Relaxed structures: P63/mmc PtSb(10-11) on C2/c Y2SiO5(10-1)

6 cells of PtSb(10-11) on 2 of Y2SiO5(10-1), with [1-210] along [101]; the film is strained by +1.7% and +0.1% in the plane and −1.1% along its normal. The learned potential PET-MAD placed the film on the substrate, for up to three pairs of terminations. DFT then relaxed up to 6 Å on each side of the interface, with the rest of the substrate held and the rest of the film rigid, and the same atoms of each slab alone.

The interface (160 O, 48 Pt, 48 Sb, 32 Si and 64 Y atoms), relaxed in r2SCAN+rVV10:
352
Lattice="0 12.4875 0 -13.4079 0 0 0 0 44.8" pbc="T T F"
O -10.424 3.178 6.745
O -3.72 3.178 6.745
O -13.013 9.418 6.719
O -6.309 9.418 6.719
O -11.624 0.654 6.881
O -4.92 0.654 6.881
O -11.823 6.897 6.885
O -5.119 6.897 6.885
Y -11.698 4.808 7.444
Y -4.994 4.808 7.444
Y -11.753 11.051 7.438
Y -5.049 11.051 7.438
Si -10.818 1.858 7.594
Si -4.114 1.858 7.594
Si -12.64 8.102 7.583
Si -5.936 8.102 7.583
O -7.081 4.35 7.674
O -0.377 4.35 7.674
O -9.669 10.589 7.675
O -2.965 10.589 7.675
O -9.497 1.316 8.432
O -2.793 1.316 8.432
Y -7.441 2.315 8.388
Y -0.737 2.315 8.388
O -7.265 7.563 8.41
O -0.561 7.563 8.41
Y -9.325 8.552 8.39
Y -2.621 8.552 8.39
O -11.886 2.506 8.709
O -5.182 2.506 8.709
O -11.584 8.751 8.71
O -4.88 8.751 8.71
O -7.081 0.091 9.076
O -0.377 0.091 9.076
O -9.677 6.327 9.076
O -2.973 6.327 9.076
Y -7.578 5.545 9.48
Y -0.874 5.545 9.48
Y -9.175 11.784 9.484
Y -2.471 11.784 9.484
O -12.025 5.298 9.657
O -5.321 5.298 9.657
O -11.437 11.54 9.653
O -4.733 11.54 9.653
O -7.439 3.351 10.27
O -0.736 3.351 10.27
Si -10.657 5.924 10.317
Si -3.953 5.924 10.317
O -9.323 9.591 10.272
O -2.619 9.591 10.272
Si -12.803 12.168 10.313
Si -6.099 12.168 10.313
Y -11.762 3.095 10.847
Y -5.058 3.095 10.847
Y -11.702 9.342 10.846
Y -4.998 9.342 10.846
O -6.728 10.858 11.043
O -0.025 10.858 11.043
O -10.036 4.613 11.051
O -3.332 4.613 11.051
O -12.49 0.916 11.283
O -5.786 0.916 11.283
O -10.968 7.162 11.283
O -4.264 7.162 11.283
O -7.665 5.852 11.801
O -0.961 5.852 11.801
O -9.094 12.095 11.803
O -2.389 12.095 11.803
O -10.065 2.121 12.088
O -3.361 2.121 12.088
O -13.399 8.365 12.088
O -6.695 8.365 12.088
Y -8.346 3.652 12.279
Y -1.642 3.652 12.279
Y -8.414 9.896 12.279
Y -1.71 9.896 12.279
Si -9.445 0.807 12.83
Si -2.741 0.807 12.83
O -12.759 3.321 12.759
O -6.055 3.321 12.759
Si -7.315 7.051 12.83
Si -0.611 7.051 12.83
O -10.705 9.565 12.759
O -4.001 9.565 12.759
Y -12.559 1.166 13.502
Y -5.855 1.166 13.502
Y -10.905 7.409 13.502
Y -4.201 7.409 13.502
O -8.118 1.431 13.574
O -1.414 1.431 13.574
O -8.642 7.675 13.574
O -1.938 7.675 13.574
O -10.494 0.32 13.977
O -3.79 0.32 13.977
O -12.97 6.564 13.977
O -6.266 6.564 13.977
O -10.494 5.276 14.177
O -3.79 5.276 14.177
O -12.97 11.52 14.177
O -6.266 11.52 14.177
O -8.118 4.165 14.579
O -1.414 4.165 14.579
O -8.642 10.408 14.579
O -1.938 10.408 14.579
Y -12.559 4.43 14.652
Y -5.855 4.43 14.652
Y -10.905 10.674 14.652
Y -4.201 10.674 14.652
Si -9.445 4.789 15.323
Si -2.741 4.789 15.323
Si -7.315 11.032 15.323
Si -0.611 11.032 15.323
O -12.759 2.274 15.394
O -6.055 2.274 15.394
O -10.705 8.518 15.394
O -4.001 8.518 15.394
Y -8.346 1.943 15.874
Y -1.642 1.943 15.874
Y -8.414 8.187 15.874
Y -1.71 8.187 15.874
O -10.065 3.474 16.066
O -3.361 3.474 16.066
O -13.399 9.718 16.066
O -6.695 9.718 16.066
O -9.074 6.005 16.316
O -2.37 6.005 16.316
O -7.686 12.249 16.316
O -0.982 12.249 16.316
O -12.426 4.715 16.903
O -5.722 4.715 16.903
O -11.038 10.959 16.903
O -4.334 10.959 16.903
O -10.047 1.002 17.154
O -3.344 1.002 17.154
O -6.713 7.246 17.154
O -0.009 7.246 17.154
Y -11.765 2.533 17.345
Y -5.062 2.533 17.345
Y -11.698 8.777 17.345
Y -4.994 8.777 17.345
O -7.353 2.202 17.825
O -0.649 2.202 17.825
O -9.407 8.446 17.825
O -2.703 8.446 17.825
Si -12.797 5.932 17.896
Si -6.093 5.932 17.896
Si -10.667 12.175 17.896
Si -3.963 12.175 17.896
Y -7.553 0.046 18.568
Y -0.849 0.046 18.568
O -11.994 0.312 18.64
O -5.29 0.312 18.64
Y -9.207 6.29 18.568
Y -2.503 6.29 18.568
O -11.47 6.556 18.64
O -4.766 6.556 18.64
O -7.142 5.444 19.043
O -0.438 5.444 19.043
O -9.618 11.688 19.043
O -2.914 11.688 19.043
O -9.618 4.157 19.243
O -2.914 4.157 19.243
O -7.142 10.4 19.243
O -0.438 10.4 19.243
O -11.994 3.046 19.645
O -5.29 3.046 19.645
O -11.47 9.289 19.645
O -4.766 9.289 19.645
Y -7.553 3.311 19.718
Y -0.849 3.311 19.718
Y -9.207 9.555 19.718
Y -2.503 9.555 19.718
Si -10.667 3.669 20.389
Si -3.963 3.669 20.389
Si -12.797 9.913 20.389
Si -6.093 9.913 20.389
O -7.353 1.155 20.46
O -0.649 1.155 20.46
O -9.407 7.399 20.46
O -2.703 7.399 20.46
Y -11.765 0.824 20.941
Y -5.062 0.824 20.941
Y -11.698 7.068 20.941
Y -4.994 7.068 20.941
O -3.324 2.332 21.081
O -10.041 2.351 21.129
O -6.741 8.585 21.084
O -0.03 8.584 21.082
O -11.016 4.877 21.403
O -4.313 4.886 21.383
O -12.446 11.124 21.405
O -5.736 11.131 21.383
O -7.647 3.585 21.962
O -0.93 3.57 21.962
O -9.16 9.82 21.972
O -2.385 9.856 21.977
O -13.384 6.118 22.185
O -6.631 6.101 22.273
O -3.438 12.344 22.296
O -10.133 12.367 22.279
Y -8.317 1.402 22.405
Y -1.658 1.393 22.37
Y -8.414 7.633 22.377
Y -1.71 7.666 22.388
O -12.702 1.133 22.924
O -5.996 1.121 22.948
Si -0.597 4.813 22.926
O -10.776 7.342 22.922
O -4.051 7.374 22.901
Si -7.278 4.777 22.981
Si -9.46 11.047 22.966
Si -2.741 11.042 23.005
O -1.945 5.453 23.609
Y -5.756 11.46 23.635
O -8.078 11.712 23.568
Y -10.901 5.198 23.682
Y -4.253 5.212 23.652
O -8.629 5.434 23.653
Y -12.501 11.478 23.677
O -1.399 11.746 23.658
O -6.302 9.34 24.034
O -3.776 3.069 24.059
O -13 4.373 24.145
O -13.005 9.336 24.081
O -6.277 4.281 24.169
O -3.737 10.544 24.204
O -10.418 10.622 24.234
O -10.472 3.093 24.498
O -8.063 1.944 24.622
O -1.372 1.956 24.579
O -8.712 8.166 24.572
O -2.004 8.201 24.621
Y -12.542 2.22 24.799
Y -11.034 8.342 24.845
Y -4.314 8.326 24.818
Y -5.74 2.113 24.9
Si -2.752 2.55 25.196
Si -7.367 8.872 25.17
Si -0.651 8.883 25.249
Si -9.235 2.689 25.485
O -10.496 6.336 25.507
O -3.778 6.311 25.49
O -6.251 0.029 25.579
O -12.879 0.172 25.585
O -6.569 7.528 25.734
O -3.493 1.254 25.824
Y -1.695 6.018 25.811
Y -8.377 12.12 25.799
Y -8.409 6.059 25.868
O -13.322 7.576 25.9
Y -1.623 12.293 25.9
O -7.819 10.059 26.123
O -1.065 10.165 26.144
O -2.352 3.777 26.197
O -8.687 3.932 26.336
O -9.736 1.407 26.394
Pt -12.766 1.268 27.682
Pt -5.999 11.66 27.669
Pt -12.615 9.761 27.758
Pt -12.726 5.483 27.928
Pt -5.935 7.832 27.852
Pt -5.748 3.454 28.056
Sb -3.202 3.566 28.167
Sb -10.277 1.416 28.509
Sb -10.203 9.693 28.517
Sb -10.28 5.56 28.737
Sb -3.556 7.732 28.725
Sb -3.609 11.74 28.705
Pt -1.846 1.382 28.89
Pt -8.388 3.471 28.906
Pt -1.83 5.698 28.898
Pt -8.528 7.573 28.874
Pt -8.561 11.886 28.919
Sb -6.603 1.29 29.128
Sb -13.275 3.314 29.13
Pt -1.732 9.71 29.09
Sb -6.589 5.652 29.178
Sb -13.299 7.687 29.208
Sb -6.72 9.792 29.268
Sb -13.4 11.755 29.28
Pt -10.848 11.694 30.421
Pt -4.121 1.277 30.465
Pt -10.718 3.509 30.489
Pt -4.084 5.671 30.515
Pt -10.8 7.632 30.517
Pt -4.06 9.771 30.611
Sb -1.651 1.396 31.646
Sb -8.246 3.479 31.581
Sb -1.605 5.551 31.641
Sb -8.326 7.64 31.656
Sb -1.578 9.721 31.732
Sb -8.367 11.813 31.677
Pt -6.503 1.382 31.888
Pt -13.187 3.422 31.861
Pt -6.501 5.59 31.89
Pt -13.191 7.652 31.932
Pt -6.508 9.758 31.925
Pt -13.172 11.804 31.967
Sb -11.307 1.382 32.134
Sb -4.595 3.48 32.1
Sb -11.358 5.536 32.193
Sb -4.656 7.661 32.213
Sb -11.339 9.713 32.195
Sb -4.681 11.824 32.233
Pt -8.803 1.398 33.406
Pt -2.099 3.479 33.406
Pt -8.803 5.56 33.406
Pt -2.099 7.641 33.406
Pt -8.803 9.723 33.406
Pt -2.099 11.804 33.406
Sb -6.301 1.394 34.703
Sb -13.005 3.476 34.703
Sb -6.301 5.557 34.703
Sb -13.005 7.638 34.703
Sb -6.301 9.719 34.703
Sb -13.005 11.801 34.703
Pt -11.15 1.397 34.94
Pt -4.446 3.478 34.94
Pt -11.15 5.559 34.94
Pt -4.446 7.641 34.94
Pt -11.15 9.722 34.94
Pt -4.446 11.803 34.94
Sb -2.609 1.397 35.099
Sb -9.313 3.478 35.099
Sb -2.609 5.559 35.099
Sb -9.313 7.64 35.099
Sb -2.609 9.722 35.099
Sb -9.313 11.803 35.099
Pt -0.124 1.391 36.412
Pt -6.828 3.473 36.412
Pt -0.124 5.554 36.412
Pt -6.828 7.635 36.412
Pt -0.124 9.716 36.412
Pt -6.828 11.798 36.412
Sb -11.023 1.39 37.688
Pt -2.645 1.388 37.672
Pt -9.349 3.47 37.672
Sb -4.319 3.472 37.688
Sb -11.023 5.553 37.688
Pt -2.645 5.551 37.672
Pt -9.349 7.632 37.672
Sb -4.319 7.634 37.688
Sb -11.023 9.715 37.688
Pt -2.645 9.713 37.672
Pt -9.349 11.795 37.672
Sb -4.319 11.797 37.688
Sb -7.573 1.392 38.124
Sb -0.869 3.473 38.124
Sb -7.573 5.555 38.124
Sb -0.869 7.636 38.124
Sb -7.573 9.717 38.124
Sb -0.869 11.799 38.124

The strained slab of P63/mmc PtSb(10-11) alone (48 Pt and 48 Sb atoms), relaxed in r2SCAN+rVV10:
96
Lattice="0 12.4875 0 -13.4079 0 0 0 0 24" pbc="T T F"
Pt -12.608 1.426 6.916
Pt -5.905 3.507 6.915
Pt -12.609 5.588 6.915
Pt -5.905 7.669 6.916
Pt -12.609 9.751 6.914
Pt -5.905 11.832 6.916
Sb -10.138 1.426 7.481
Sb -3.436 3.507 7.484
Sb -10.14 5.588 7.483
Sb -3.434 7.669 7.482
Sb -10.14 9.751 7.484
Sb -3.435 11.832 7.482
Pt -1.772 1.424 7.913
Pt -8.476 3.505 7.913
Pt -1.772 5.587 7.913
Pt -8.477 7.668 7.913
Pt -1.772 9.749 7.913
Pt -8.476 11.831 7.913
Sb -6.694 1.426 8.155
Sb -13.398 3.507 8.156
Sb -6.695 5.588 8.156
Sb -13.398 7.67 8.155
Sb -6.695 9.751 8.156
Sb -13.398 11.832 8.155
Pt -4.099 1.432 9.392
Pt -10.804 3.513 9.391
Pt -4.1 5.594 9.392
Pt -10.804 7.676 9.392
Pt -4.1 9.757 9.391
Pt -10.803 11.837 9.391
Sb -1.632 1.43 10.613
Sb -8.337 3.511 10.612
Sb -1.632 5.592 10.613
Sb -8.336 7.674 10.613
Sb -1.632 9.755 10.612
Sb -8.336 11.836 10.612
Pt -6.491 1.43 10.85
Pt -13.194 3.511 10.85
Pt -6.49 5.592 10.85
Pt -13.194 7.674 10.85
Pt -6.49 9.755 10.85
Pt -13.194 11.836 10.85
Sb -11.352 1.431 11.084
Sb -4.648 3.512 11.084
Sb -11.352 5.593 11.084
Sb -4.648 7.674 11.084
Sb -11.352 9.756 11.084
Sb -4.648 11.837 11.084
Pt -8.828 1.431 12.332
Pt -2.124 3.513 12.332
Pt -8.828 5.594 12.332
Pt -2.124 7.675 12.332
Pt -8.828 9.756 12.332
Pt -2.124 11.838 12.332
Sb -6.326 1.428 13.628
Sb -13.03 3.509 13.628
Sb -6.326 5.59 13.628
Sb -13.03 7.672 13.628
Sb -6.326 9.753 13.628
Sb -13.03 11.834 13.628
Pt -11.175 1.431 13.866
Pt -4.471 3.512 13.866
Pt -11.175 5.593 13.866
Pt -4.471 7.674 13.866
Pt -11.175 9.756 13.866
Pt -4.471 11.837 13.866
Sb -2.634 1.43 14.025
Sb -9.338 3.511 14.025
Sb -2.634 5.593 14.025
Sb -9.338 7.674 14.025
Sb -2.634 9.755 14.025
Sb -9.338 11.836 14.025
Pt -0.149 1.425 15.338
Pt -6.853 3.506 15.338
Pt -0.149 5.587 15.338
Pt -6.853 7.669 15.338
Pt -0.149 9.75 15.338
Pt -6.853 11.831 15.338
Sb -11.047 1.424 16.614
Pt -2.67 1.422 16.598
Pt -9.374 3.503 16.598
Sb -4.343 3.505 16.614
Sb -11.047 5.587 16.614
Pt -2.67 5.584 16.598
Pt -9.374 7.666 16.598
Sb -4.343 7.668 16.614
Sb -11.047 9.749 16.614
Pt -2.67 9.747 16.598
Pt -9.374 11.828 16.598
Sb -4.343 11.83 16.614
Sb -7.598 1.426 17.05
Sb -0.894 3.507 17.05
Sb -7.598 5.588 17.05
Sb -0.894 7.67 17.05
Sb -7.598 9.751 17.05
Sb -0.894 11.832 17.05

The interface (160 O, 48 Pt, 48 Sb, 32 Si and 64 Y atoms), relaxed in r2SCAN+rVV10:
352
Lattice="0 12.4875 0 -13.4079 0 0 0 0 44.8" pbc="T T F"
O -9.46 6.205 6.502
O -2.756 6.205 6.502
O -7.301 12.444 6.504
O -0.597 12.444 6.504
O -12.034 5.324 6.941
O -5.33 5.324 6.941
O -11.432 11.562 6.938
O -4.728 11.562 6.938
Y -7.505 5.537 7.089
Y -0.8 5.537 7.089
Y -9.258 11.778 7.085
Y -2.554 11.778 7.085
Si -10.624 5.902 7.57
Si -3.92 5.902 7.57
Si -12.84 12.144 7.571
Si -6.136 12.144 7.571
O -7.407 3.556 7.695
O -0.704 3.556 7.695
O -9.353 9.799 7.696
O -2.649 9.799 7.696
Y -11.947 3.179 8.203
Y -5.243 3.179 8.203
Y -11.516 9.421 8.203
Y -4.812 9.421 8.203
O -12.511 0.965 8.51
O -5.807 0.965 8.51
O -10.191 4.616 8.511
O -3.487 4.616 8.511
O -10.945 7.208 8.513
O -4.24 7.208 8.513
O -13.268 10.86 8.517
O -6.564 10.86 8.517
O -7.731 5.846 9.228
O -1.027 5.846 9.228
O -9.031 12.091 9.224
O -2.327 12.091 9.224
O -10.101 2.072 9.343
O -3.397 2.072 9.343
O -13.364 8.314 9.344
O -6.66 8.314 9.344
Y -8.448 3.655 9.622
Y -1.744 3.655 9.622
Y -8.31 9.901 9.623
Y -1.606 9.901 9.623
O -12.797 3.321 10.133
O -6.093 3.321 10.133
O -10.667 9.565 10.133
O -3.963 9.565 10.133
Si -9.475 0.823 10.175
Si -2.771 0.823 10.175
Si -7.286 7.066 10.178
Si -0.582 7.066 10.178
Y -12.61 1.146 10.8
Y -5.906 1.146 10.8
Y -10.854 7.391 10.802
Y -4.15 7.391 10.802
O -8.174 1.468 10.934
O -1.47 1.468 10.934
O -8.587 7.712 10.937
O -1.883 7.712 10.937
O -10.54 0.327 11.294
O -3.836 0.327 11.294
O -12.926 6.572 11.3
O -6.222 6.572 11.3
O -10.487 5.271 11.536
O -3.783 5.271 11.536
O -12.979 11.515 11.535
O -6.275 11.515 11.535
O -8.118 4.165 11.939
O -1.414 4.165 11.939
O -8.642 10.408 11.939
O -1.938 10.408 11.939
Y -12.559 4.43 12.011
Y -5.855 4.43 12.011
Y -10.905 10.674 12.011
Y -4.201 10.674 12.011
Si -9.445 4.789 12.683
Si -2.741 4.789 12.683
Si -7.315 11.032 12.683
Si -0.611 11.032 12.683
O -12.759 2.274 12.754
O -6.055 2.274 12.754
O -10.705 8.518 12.754
O -4.001 8.518 12.754
Y -8.346 1.943 13.234
Y -1.642 1.943 13.234
Y -8.414 8.187 13.234
Y -1.71 8.187 13.234
O -10.065 3.474 13.425
O -3.361 3.474 13.425
O -13.399 9.718 13.425
O -6.695 9.718 13.425
O -9.074 6.005 13.676
O -2.37 6.005 13.676
O -7.686 12.249 13.676
O -0.982 12.249 13.676
O -12.426 4.715 14.263
O -5.722 4.715 14.263
O -11.038 10.959 14.263
O -4.334 10.959 14.263
O -10.047 1.002 14.514
O -3.344 1.002 14.514
O -6.713 7.246 14.514
O -0.009 7.246 14.514
Y -11.765 2.533 14.705
Y -5.062 2.533 14.705
Y -11.698 8.777 14.705
Y -4.994 8.777 14.705
O -7.353 2.202 15.185
O -0.649 2.202 15.185
O -9.407 8.446 15.185
O -2.703 8.446 15.185
Si -12.797 5.932 15.256
Si -6.093 5.932 15.256
Si -10.667 12.175 15.256
Si -3.963 12.175 15.256
Y -7.553 0.046 15.928
Y -0.849 0.046 15.928
Y -9.207 6.29 15.928
Y -2.503 6.29 15.928
O -11.994 0.312 16
O -5.29 0.312 16
O -11.47 6.556 16
O -4.766 6.556 16
O -7.142 5.444 16.402
O -0.438 5.444 16.402
O -9.618 11.688 16.402
O -2.914 11.688 16.402
O -9.618 4.157 16.602
O -2.914 4.157 16.602
O -7.142 10.4 16.602
O -0.438 10.4 16.602
O -11.994 3.046 17.005
O -5.29 3.046 17.005
O -11.47 9.289 17.005
O -4.766 9.289 17.005
Y -7.553 3.311 17.077
Y -0.849 3.311 17.077
Y -9.207 9.555 17.077
Y -2.503 9.555 17.077
Si -10.667 3.669 17.749
Si -3.963 3.669 17.749
Si -12.797 9.913 17.749
Si -6.093 9.913 17.749
O -7.353 1.155 17.82
O -0.649 1.155 17.82
O -9.407 7.399 17.82
O -2.703 7.399 17.82
Y -11.765 0.824 18.3
Y -5.062 0.824 18.3
Y -11.698 7.068 18.3
Y -4.994 7.068 18.3
O -10.047 2.355 18.491
O -3.344 2.355 18.491
O -6.713 8.599 18.491
O -0.009 8.599 18.491
O -11.038 4.886 18.742
O -4.334 4.886 18.742
O -12.426 11.13 18.742
O -5.722 11.13 18.742
O -7.686 3.596 19.329
O -0.982 3.596 19.329
O -9.074 9.84 19.329
O -2.37 9.84 19.329
O -13.399 6.127 19.58
O -6.695 6.127 19.58
O -10.065 12.37 19.58
O -3.361 12.37 19.58
Y -8.346 1.414 19.771
Y -1.642 1.414 19.771
Y -8.414 7.658 19.771
Y -1.71 7.658 19.771
O -12.759 1.083 20.251
O -6.055 1.083 20.251
Si -7.315 4.812 20.322
Si -0.611 4.812 20.322
O -10.705 7.327 20.251
O -4.001 7.327 20.251
Si -9.445 11.056 20.322
Si -2.741 11.056 20.322
Y -10.885 5.168 21.005
Y -4.186 5.151 20.989
Y -12.56 11.41 20.989
Y -5.88 11.406 20.999
O -8.632 5.438 21.069
O -1.928 5.435 21.076
O -8.137 11.678 21.099
O -1.416 11.682 21.061
O -12.948 4.322 21.434
O -6.251 4.308 21.44
O -10.512 10.549 21.434
O -3.796 10.582 21.466
O -10.499 3.033 21.735
O -12.953 9.319 21.748
O -3.804 3.059 21.772
O -6.246 9.299 21.76
O -8.147 1.899 22.093
O -1.456 1.922 22.093
Y -12.587 2.22 22.122
Y -5.872 2.194 22.142
O -8.596 8.154 22.084
O -1.885 8.165 22.096
Y -4.162 8.445 22.123
Y -10.893 8.441 22.157
O -4.013 6.276 22.847
O -12.764 0.054 22.863
Si -9.431 2.577 22.878
Si -2.739 2.571 22.905
O -10.684 6.296 22.877
Si -7.32 8.814 22.88
Si -0.6 8.835 22.893
O -6.073 12.48 22.915
Y -8.375 5.993 23.392
Y -1.645 5.997 23.387
Y -8.369 12.249 23.445
Y -1.656 12.242 23.372
O -3.357 1.274 23.685
O -13.363 7.579 23.693
O -10.012 1.335 23.753
O -9.003 3.813 23.812
O -6.713 7.58 23.751
O -7.777 10.032 23.844
O -2.305 3.777 23.883
O -1.03 10.048 23.862
O -12.509 2.436 24.346
O -4.174 8.64 24.333
O -5.829 2.345 24.35
O -13.246 5.056 24.355
O -10.844 8.672 24.424
O -10.173 11.309 24.428
O -6.618 4.985 24.459
O -3.262 11.253 24.679
Y -5.135 0.199 24.84
Y -11.924 0.289 24.808
Y -4.864 6.45 24.782
Y -11.54 6.51 24.856
Si -6.077 3.663 25.246
Si -12.743 3.775 25.209
O -9.357 6.158 25.327
O -2.693 6.161 25.288
Si -3.941 9.906 25.29
Si -10.739 10.039 25.257
O -0.684 12.48 25.32
O -7.347 12.301 25.493
O -4.67 4.239 25.825
O -5.358 10.502 25.781
O -12.168 10.587 25.784
O -11.36 4.315 25.858
Y -9.214 4.2 26.022
Y -7.483 10.214 26.02
Y -2.53 4.25 26.084
Y -0.915 10.559 26.071
O -0.469 3.522 26.343
O -7.166 3.218 26.378
O -2.95 9.425 26.519
O -9.735 9.855 26.565
Pt -6.822 0.423 27.635
Pt -0.203 2.194 27.938
Pt -6.946 4.442 28.14
Pt -13.307 6.42 28.071
Sb -3.835 8.638 28.312
Pt -6.412 8.695 28.413
Sb -10.435 10.408 28.514
Sb -4.365 0.388 28.694
Sb -11.126 2.091 28.751
Sb -10.852 6.365 28.788
Pt -12.952 10.643 28.869
Sb -4.433 4.542 28.957
Pt -2.681 2.494 29.086
Pt -9.426 4.077 29.108
Pt -2.527 6.466 29.091
Pt -9.241 0.145 29.166
Pt -2.373 10.708 29.231
Pt -9.042 8.316 29.295
Sb -0.689 8.446 29.42
Sb -7.162 10.93 29.382
Sb -0.777 0.34 29.5
Sb -7.466 2.198 29.456
Sb -0.762 4.366 29.458
Sb -7.171 6.489 29.506
Pt -11.657 4.372 30.632
Pt -4.752 10.91 30.62
Pt -11.593 0.198 30.713
Pt -4.94 2.367 30.656
Pt -11.479 8.477 30.68
Pt -4.774 6.53 30.84
Sb -9.122 4.399 31.85
Sb -9.12 0.231 31.877
Sb -2.441 2.34 31.866
Sb -2.318 6.471 31.861
Sb -9.04 8.589 31.927
Sb -2.361 10.642 31.932
Pt -0.5 8.513 32.127
Pt -7.207 10.71 32.127
Pt -0.555 0.334 32.154
Pt -7.268 2.283 32.154
Pt -0.548 4.354 32.165
Pt -7.236 6.425 32.175
Sb -5.321 8.682 32.343
Sb -5.382 0.285 32.407
Sb -12.074 2.313 32.381
Sb -5.4 4.401 32.427
Sb -12.058 6.45 32.371
Sb -12.083 10.599 32.369
Pt -2.85 0.25 33.631
Pt -9.554 2.332 33.631
Pt -2.85 4.413 33.631
Pt -9.554 6.494 33.631
Pt -2.85 8.575 33.631
Pt -9.554 10.657 33.631
Sb -0.348 0.247 34.928
Sb -7.052 2.328 34.928
Sb -0.348 4.41 34.928
Sb -7.052 6.491 34.928
Sb -0.348 8.572 34.928
Sb -7.052 10.653 34.928
Pt -5.197 0.25 35.166
Pt -11.901 2.331 35.166
Pt -5.197 4.412 35.166
Pt -11.901 6.493 35.166
Pt -5.197 8.575 35.166
Pt -11.901 10.656 35.166
Sb -10.064 0.249 35.324
Sb -3.36 2.33 35.324
Sb -10.064 4.412 35.324
Sb -3.36 6.493 35.324
Sb -10.064 8.574 35.324
Sb -3.36 10.655 35.324
Pt -7.578 0.244 36.638
Pt -0.874 2.325 36.638
Pt -7.578 4.407 36.638
Pt -0.874 6.488 36.638
Pt -7.578 8.569 36.638
Pt -0.874 10.65 36.638
Pt -10.1 0.241 37.898
Sb -5.069 0.243 37.914
Sb -11.773 2.324 37.914
Pt -3.396 2.322 37.898
Pt -10.1 4.404 37.898
Sb -5.069 4.406 37.914
Sb -11.773 6.487 37.914
Pt -3.396 6.485 37.898
Pt -10.1 8.566 37.898
Sb -5.069 8.568 37.914
Sb -11.773 10.649 37.914
Pt -3.396 10.647 37.898
Sb -1.619 0.245 38.349
Sb -8.323 2.326 38.349
Sb -1.619 4.408 38.349
Sb -8.323 6.489 38.349
Sb -1.619 8.57 38.349
Sb -8.323 10.651 38.349
